Relaxed structures: Im-3m Na(100) on P6/mmm LaZn5(10-10)

4 cells of Na(100) on 3 of LaZn5(10-10), with [001] along [0001]; the film is strained by +0.0% and −3.0% in the plane and +2.4% along its normal. The learned potential PET-MAD placed the film on the substrate, for up to three pairs of terminations. DFT then relaxed up to 6 Å on each side of the interface, with the rest of the substrate held and the rest of the film rigid, and the same atoms of each slab alone.

The interface (La9Na24Zn45), relaxed in r2SCAN+rVV10:
78
Lattice="4.1829 0 0 0 16.2294 0 0 0 38.4" pbc="T T F"
La 4.181 2.705 6.865
La 4.181 8.115 6.865
La 4.181 13.525 6.865
Zn 2.088 0.001 6.954
Zn 2.088 5.41 6.954
Zn 2.088 10.82 6.954
Zn 4.179 0.002 8.403
Zn 4.179 5.412 8.403
Zn 4.179 10.821 8.403
Zn 2.088 1.387 9.176
Zn 2.088 4.02 9.173
Zn 2.088 6.797 9.176
Zn 2.088 9.43 9.173
Zn 2.088 12.207 9.176
Zn 2.088 14.84 9.173
Zn 4.18 2.704 9.962
Zn 4.18 8.114 9.962
Zn 4.18 13.523 9.962
La 0.002 0 11.492
Zn 2.089 2.702 11.499
La 0.002 5.41 11.492
Zn 2.089 8.112 11.499
La 0.002 10.82 11.492
Zn 2.089 13.521 11.499
Zn 0 2.705 13.018
Zn 0 8.115 13.018
Zn 0 13.524 13.018
Zn 2.091 1.353 13.799
Zn 2.091 4.057 13.799
Zn 2.091 6.762 13.799
Zn 2.091 9.467 13.799
Zn 2.091 12.172 13.799
Zn 2.091 14.877 13.799
Zn 4.181 5.425 14.529
Zn 0.002 0.055 14.608
Zn 0.003 10.753 14.601
Zn 2.096 0.036 16.149
La 4.173 2.832 16.123
Zn 2.086 5.403 16.077
La 4.174 8.012 16.146
La 0.003 13.508 16.106
Zn 2.097 10.784 16.164
Zn 0.007 0.034 17.728
Zn 0.009 10.785 17.809
Zn 2.051 6.754 18.24
Zn 2.046 4.098 18.337
Zn 2.129 12.195 18.428
Zn 2.126 14.851 18.428
Zn 2.079 1.411 18.474
Zn 2.08 9.392 18.501
Zn 4.133 5.419 18.857
Zn 4.125 2.755 19.22
Zn 4.114 8.087 19.34
Zn 0.054 13.503 19.274
Na 0.202 0.013 20.608
Na 0.378 10.814 20.702
Na 1.832 6.627 21.092
Na 1.933 3.11 21.296
Na 2.304 13.548 21.672
Na 3.346 8.861 22.905
Na 3.764 5.028 23.447
Na 3.409 1.046 23.545
Na 1.239 11.235 24.867
Na 1.244 14.92 25.055
Na 1.394 7.208 25.314
Na 1.401 3.047 25.447
Na 3.421 1.002 27.411
Na 3.421 5.059 27.411
Na 3.421 9.117 27.411
Na 3.421 13.174 27.411
Na 1.321 3.02 29.539
Na 1.321 7.077 29.539
Na 1.321 11.134 29.539
Na 1.321 15.192 29.539
Na 3.414 0.995 31.699
Na 3.414 5.052 31.699
Na 3.414 9.109 31.699
Na 3.414 13.167 31.699

The strained slab of Im-3m Na(100) alone (Na24), relaxed in r2SCAN+rVV10:
24
Lattice="4.1829 0 0 0 16.2294 0 0 0 24" pbc="T T F"
Na 1.329 3.041 6.63
Na 1.311 7.103 6.641
Na 1.296 11.178 6.643
Na 1.326 15.211 6.629
Na 3.406 1.008 8.845
Na 3.405 5.062 8.849
Na 3.4 9.139 8.84
Na 3.403 13.197 8.858
Na 1.312 3.044 10.961
Na 1.306 7.103 10.952
Na 1.31 11.15 10.958
Na 1.31 15.22 10.969
Na 3.404 1.017 13.082
Na 3.404 5.074 13.082
Na 3.404 9.132 13.082
Na 3.404 13.189 13.082
Na 1.304 3.035 15.211
Na 1.304 7.092 15.211
Na 1.304 11.149 15.211
Na 1.304 15.207 15.211
Na 3.397 1.01 17.371
Na 3.397 5.067 17.371
Na 3.397 9.124 17.371
Na 3.397 13.182 17.371

The interface (La9Na24Zn45), relaxed in r2SCAN+rVV10:
78
Lattice="4.1829 0 0 0 16.2294 0 0 0 38.4" pbc="T T F"
Zn 2.087 1.277 6.921
Zn 2.086 4.127 6.925
Zn 2.087 6.687 6.921
Zn 2.086 9.537 6.925
Zn 2.087 12.097 6.921
Zn 2.086 14.946 6.925
Zn 4.177 2.7 7.274
Zn 4.177 8.11 7.274
Zn 4.177 13.519 7.274
La 0 5.407 8.935
La 0 10.817 8.935
La 0 16.227 8.935
Zn 2.089 2.702 9.096
Zn 2.089 8.112 9.096
Zn 2.089 13.522 9.096
Zn 4.181 2.702 10.562
Zn 4.181 8.111 10.562
Zn 4.181 13.521 10.562
Zn 2.09 1.341 11.336
Zn 2.091 4.071 11.329
Zn 2.09 6.751 11.336
Zn 2.091 9.48 11.329
Zn 2.09 12.161 11.336
Zn 2.091 14.89 11.329
Zn 0 0 12.076
Zn 0 5.41 12.076
Zn 0 10.82 12.076
Zn 2.091 0 13.638
La 0 2.705 13.638
Zn 2.091 5.41 13.638
La 0 8.115 13.638
Zn 2.091 10.82 13.638
La 0 13.524 13.638
Zn 0 -0.001 15.128
Zn 0 5.412 15.11
Zn 0 10.821 15.2
Zn 2.091 1.323 15.981
Zn 2.091 4.089 15.973
Zn 2.091 6.74 15.985
Zn 2.091 9.514 16.02
Zn 2.09 12.133 16.021
Zn 2.091 14.91 15.995
Zn 4.182 2.705 16.728
Zn 0 8.151 16.751
Zn 4.181 13.506 16.753
La 4.182 5.399 18.14
La 4.182 0.03 18.177
Zn 2.09 2.718 18.319
Zn 2.092 8.096 18.31
La 4.182 10.821 18.333
Zn 2.088 13.545 18.304
Zn 0.001 7.963 19.746
Zn 4.178 13.662 19.722
Zn 4.181 2.742 19.788
Na 2.09 4.846 21.013
Na 2.089 0.809 21.06
Na 2.092 9.153 21.314
Na 2.087 12.626 21.349
Na 4.176 14.929 22.797
Na 4.182 6.888 22.864
Na 4.179 2.826 23.006
Na 4.179 10.888 23.433
Na 2.085 0.734 25.152
Na 2.087 4.856 25.177
Na 2.086 8.758 25.299
Na 2.085 13.073 25.276
Na 4.177 2.799 27.411
Na 4.177 6.856 27.411
Na 4.177 10.913 27.411
Na 4.177 14.971 27.411
Na 2.077 0.759 29.54
Na 2.077 4.817 29.54
Na 2.077 8.874 29.54
Na 2.077 12.931 29.54
Na 4.17 2.792 31.7
Na 4.17 6.849 31.7
Na 4.17 10.906 31.7
Na 4.17 14.964 31.7

The interface (La9Na24Zn45), relaxed in r2SCAN+rVV10:
78
Lattice="4.1829 0 0 0 16.2294 0 0 0 38.4" pbc="T T F"
Zn 4.174 5.402 6.66
Zn 4.174 10.812 6.66
Zn 4.174 16.221 6.66
Zn 2.084 1.282 7.428
Zn 2.086 4.118 7.433
Zn 2.084 6.692 7.428
Zn 2.086 9.528 7.433
Zn 2.084 12.102 7.428
Zn 2.086 14.937 7.433
Zn 4.177 2.699 7.763
Zn 4.177 8.109 7.763
Zn 4.177 13.518 7.763
La 0.002 -0.002 9.642
Zn 2.09 2.702 9.606
La 0.002 5.408 9.642
Zn 2.09 8.112 9.606
La 0.002 10.818 9.642
Zn 2.09 13.522 9.606
Zn 4.182 2.702 11.175
Zn 4.182 8.112 11.175
Zn 4.182 13.522 11.175
Zn 2.091 1.353 11.917
Zn 2.091 4.057 11.917
Zn 2.091 6.762 11.917
Zn 2.091 9.467 11.917
Zn 2.091 12.172 11.917
Zn 2.091 14.877 11.917
Zn 0 0 12.697
Zn 0 5.41 12.697
Zn 0 10.82 12.697
Zn 2.091 0.001 14.236
La 0 2.714 14.265
Zn 2.091 5.42 14.252
La 0 8.115 14.272
Zn 2.091 10.813 14.252
La 0 13.516 14.265
Zn 0 0.001 15.715
Zn 0 5.413 15.778
Zn 0 10.819 15.779
Zn 2.091 1.355 16.565
Zn 2.091 4.079 16.611
Zn 2.091 6.763 16.606
Zn 2.092 9.474 16.607
Zn 2.092 12.158 16.61
Zn 2.091 14.881 16.565
Zn 0 2.748 17.387
Zn 0.001 8.123 17.389
Zn 0.001 13.495 17.386
La 4.18 0.007 18.735
La 0 5.446 18.831
La 0 10.802 18.832
Zn 2.092 2.658 18.904
Zn 2.093 8.117 18.927
Zn 2.094 13.577 18.903
Na 0.009 2.834 21.191
Na 0.006 8.131 21.236
Na 0.016 13.423 21.193
Na 2.073 0.025 21.73
Na 2.1 5.659 22.449
Na 2.101 10.615 22.463
Na 2.141 2.352 23.997
Na 2.153 13.944 23.995
Na 0.016 8.15 25.012
Na 0.04 4.566 25.401
Na 0.047 11.739 25.409
Na 0.047 0.034 25.461
Na 2.131 2.062 27.651
Na 2.131 6.119 27.651
Na 2.131 10.176 27.651
Na 2.131 14.234 27.651
Na 0.031 0.022 29.78
Na 0.031 4.08 29.78
Na 0.031 8.137 29.78
Na 0.031 12.194 29.78
Na 2.124 2.054 31.94
Na 2.124 6.112 31.94
Na 2.124 10.169 31.94
Na 2.124 14.227 31.94
